Relaxed structures from a DFT study of interstitial F in SiGe (F-43m)

They can include metastable forms and reference structures, such as a clean host or a free molecule. Learned potentials proposed many of the starting structures, and made any amorphous part.

A periodic cell (FGe108Si108, charge +1), relaxed in HSE06:
217
Lattice="-0.0001 0 -16.6403 16.6402 0 0.0001 0 -16.6402 0" pbc="T T T"
Ge 2.768 -8.315 -16.637
Ge 0.026 -5.574 -16.629
Ge 11.1 -5.559 -16.633
Ge 13.951 -2.858 -16.604
Ge 0.012 -0.007 -16.634
Ge 11.509 -0.416 -16.225
Si 6.932 -15.255 -15.271
Si 4.16 -12.481 -15.255
Si 9.708 -12.479 -15.271
Si 15.249 -12.484 -15.254
Si 1.389 -9.713 -15.253
Si 6.934 -9.707 -15.255
Si 12.482 -9.707 -15.252
Si 4.166 -6.936 -15.253
Si 6.937 -4.155 -15.255
Si 4.16 -1.388 -15.252
Si 1.392 -15.255 -15.249
Si 9.708 -6.94 -15.249
Si 15.265 -6.949 -15.249
Si 1.402 -4.172 -15.249
Si 12.499 -4.198 -15.235
Si 15.291 -1.406 -15.235
Si 12.596 -15.249 -15.138
Si 9.703 -1.504 -15.137
Ge 8.333 -16.628 -13.864
Ge 0.003 -13.869 -13.867
Ge 5.552 -13.87 -13.869
Ge 11.08 -13.879 -13.864
Ge 2.776 -11.097 -13.866
Ge 8.322 -11.099 -13.869
Ge 13.866 -11.096 -13.868
Ge 0.007 -8.332 -13.861
Ge 5.55 -8.323 -13.866
Ge 11.095 -8.324 -13.863
Ge 2.784 -5.554 -13.861
Ge 8.322 -5.55 -13.867
Ge 5.549 -2.773 -13.868
Ge 2.777 -0.002 -13.863
Ge 13.885 -5.573 -13.848
Ge 11.129 -2.859 -13.781
Ge 0.026 -2.792 -13.849
Ge 13.951 -0.036 -13.783
Si 4.164 -15.254 -12.481
Si 9.712 -15.259 -12.463
Si 1.387 -12.48 -12.482
Si 6.936 -12.483 -12.482
Si 12.479 -12.484 -12.485
Si 4.16 -9.708 -12.482
Si 9.707 -9.711 -12.481
Si 15.256 -9.715 -12.477
Si 1.392 -6.939 -12.478
Si 6.933 -6.934 -12.482
Si 12.485 -6.949 -12.469
Si 4.168 -4.163 -12.478
Si 15.264 -4.171 -12.47
Si 1.402 -1.392 -12.469
Si 6.937 -1.386 -12.485
Si 15.301 -15.25 -12.433
Si 9.703 -4.208 -12.432
Si 12.499 -1.406 -12.442
Ge 2.773 -13.868 -11.097
Ge 8.319 -13.866 -11.09
Ge 13.866 -13.869 -11.091
Ge 0.002 -11.098 -11.092
Ge 5.546 -11.093 -11.099
Ge 11.094 -11.097 -11.095
Ge 2.776 -8.323 -11.092
Ge 8.321 -8.32 -11.097
Ge 13.873 -8.332 -11.086
Ge 0.008 -5.555 -11.085
Ge 11.105 -5.574 -11.066
Ge 5.551 -5.549 -11.092
Ge 2.784 -2.78 -11.086
Ge 8.322 -2.773 -11.091
Ge 13.885 -2.792 -11.067
Ge 0.027 -0.012 -11.067
Ge 5.55 -0.001 -11.095
Ge 11.1 -0.007 -11.081
Si 1.395 -15.251 -9.699
Si 6.931 -15.254 -9.708
Si 12.484 -15.255 -9.701
Si 4.155 -12.476 -9.715
Si 9.707 -12.479 -9.708
Si 15.252 -12.48 -9.706
Si 1.386 -9.708 -9.708
Si 6.929 -9.702 -9.715
Si 12.481 -9.713 -9.704
Si 4.16 -6.933 -9.708
Si 9.704 -6.943 -9.698
Si 15.256 -6.939 -9.702
Si 1.392 -4.163 -9.702
Si 6.933 -4.159 -9.706
Si 12.485 -4.172 -9.691
Si 4.166 -1.388 -9.704
Si 9.708 -1.391 -9.701
Si 15.265 -1.392 -9.691
Ge 5.538 -13.864 -8.332
Ge 11.093 -13.865 -8.322
Ge 16.636 -13.868 -8.321
Ge 2.771 -11.093 -8.323
Ge 8.317 -11.085 -8.332
Ge 13.868 -11.097 -8.318
Ge 0.001 -8.323 -8.317
Ge 5.546 -8.318 -8.323
Ge 11.097 -8.316 -8.324
Ge 13.873 -5.554 -8.309
Ge 2.776 -5.549 -8.317
Ge 8.321 -5.543 -8.321
Ge 0.007 -2.78 -8.309
Ge 5.55 -2.775 -8.318
Ge 11.095 -2.777 -8.316
Ge 2.768 -0.004 -8.325
Ge 8.318 0 -8.322
Ge 13.87 -0.002 -8.316
Si 4.138 -15.245 -6.956
Si 6.918 -12.465 -6.955
Si 9.698 -9.686 -6.955
Si 15.253 -15.255 -6.93
Si 9.701 -15.248 -6.941
Si 1.378 -12.476 -6.938
Si 12.478 -12.481 -6.933
Si 4.154 -9.701 -6.939
Si 15.251 -9.708 -6.933
Si 1.386 -6.933 -6.933
Si 6.929 -6.925 -6.938
Si 12.481 -6.936 -6.927
Si 4.161 -4.158 -6.933
Si 9.707 -4.16 -6.93
Si 15.256 -4.163 -6.926
Si 1.389 -1.388 -6.928
Si 6.934 -1.385 -6.933
Si 12.482 -1.389 -6.934
Ge 11.09 -16.637 -5.559
Ge 2.761 -13.864 -5.556
Ge 8.303 -13.85 -5.578
Ge 5.539 -11.086 -5.555
Ge 11.095 -11.054 -5.586
Ge 8.317 -8.308 -5.556
Ge 5.506 -0.002 -5.587
Ge 13.865 -13.87 -5.541
Ge 16.635 -11.093 -5.547
Ge 2.771 -8.318 -5.547
Ge 13.868 -8.323 -5.543
Ge 0.002 -5.549 -5.542
Ge 5.546 -5.542 -5.547
Ge 11.094 -5.546 -5.544
Ge 2.776 -2.775 -5.543
Ge 8.323 -2.772 -5.541
Ge 13.866 -2.773 -5.544
Ge -0.001 -0.001 -5.544
Si 1.386 -15.254 -4.162
Si 12.463 -15.256 -4.162
Si 6.859 -15.222 -4.234
Si 4.138 -12.465 -4.175
Si 15.252 -12.483 -4.158
Si 9.675 -12.408 -4.232
Si 1.378 -9.702 -4.164
Si 6.918 -9.685 -4.175
Si 12.479 -9.707 -4.159
Si 4.155 -6.925 -4.164
Si 9.707 -6.933 -4.162
Si 15.252 -6.934 -4.16
Si 1.387 -4.159 -4.16
Si 6.936 -4.159 -4.158
Si 12.479 -4.155 -4.156
Si 4.16 -1.385 -4.159
Si 9.708 -1.369 -4.162
Si 15.249 -1.386 -4.156
Ge 8.216 -16.628 -2.877
Ge 11.081 -13.766 -2.875
Ge 13.87 -16.628 -2.761
Ge 0.004 -13.866 -2.775
Ge 5.515 -13.85 -2.79
Ge 2.761 -11.084 -2.777
Ge 8.303 -11.063 -2.79
Ge 13.865 -11.099 -2.771
Ge 5.538 -8.308 -2.777
Ge 11.094 -8.318 -2.776
Ge 16.636 -8.32 -2.772
Ge 8.319 -5.551 -2.775
Ge 2.773 -5.543 -2.772
Ge 13.866 -5.55 -2.771
Ge 0.003 -2.773 -2.771
Ge 5.553 -2.772 -2.771
Ge 11.081 -2.777 -2.761
Ge 2.771 0 -2.776
Si 9.401 -14.95 -1.691
Si 15.271 -15.259 -1.381
Si 4.152 -15.248 -1.392
Si 1.386 -12.478 -1.387
Si 12.463 -12.479 -1.385
Si 6.859 -12.406 -1.419
Si 4.138 -9.685 -1.395
Si 9.701 -9.699 -1.392
Si 15.253 -9.711 -1.386
Si 1.395 -6.942 -1.389
Si 6.931 -6.933 -1.387
Si 12.484 -6.94 -1.386
Si 4.164 -4.159 -1.386
Si 9.712 -4.178 -1.381
Si 15.301 -4.208 -1.39
Si 12.596 -1.502 -1.392
Si 1.392 -1.391 -1.386
Si 6.932 -1.369 -1.385
F 10.363 -15.923 -0.716
Ge 5.535 -16.637 -0.004
Ge 2.771 -13.865 0
Ge 13.87 -13.879 -0.013
Ge 8.216 -13.763 -0.013
Ge -0.001 -11.097 0.001
Ge 5.506 -11.053 0.001
Ge 11.09 -11.082 -0.004
Ge 8.318 -8.318 0
Ge 13.871 -8.324 0.002
Ge 5.55 -5.545 0.001
Ge 2.777 -2.777 0.002
Ge 8.333 -2.776 -0.012
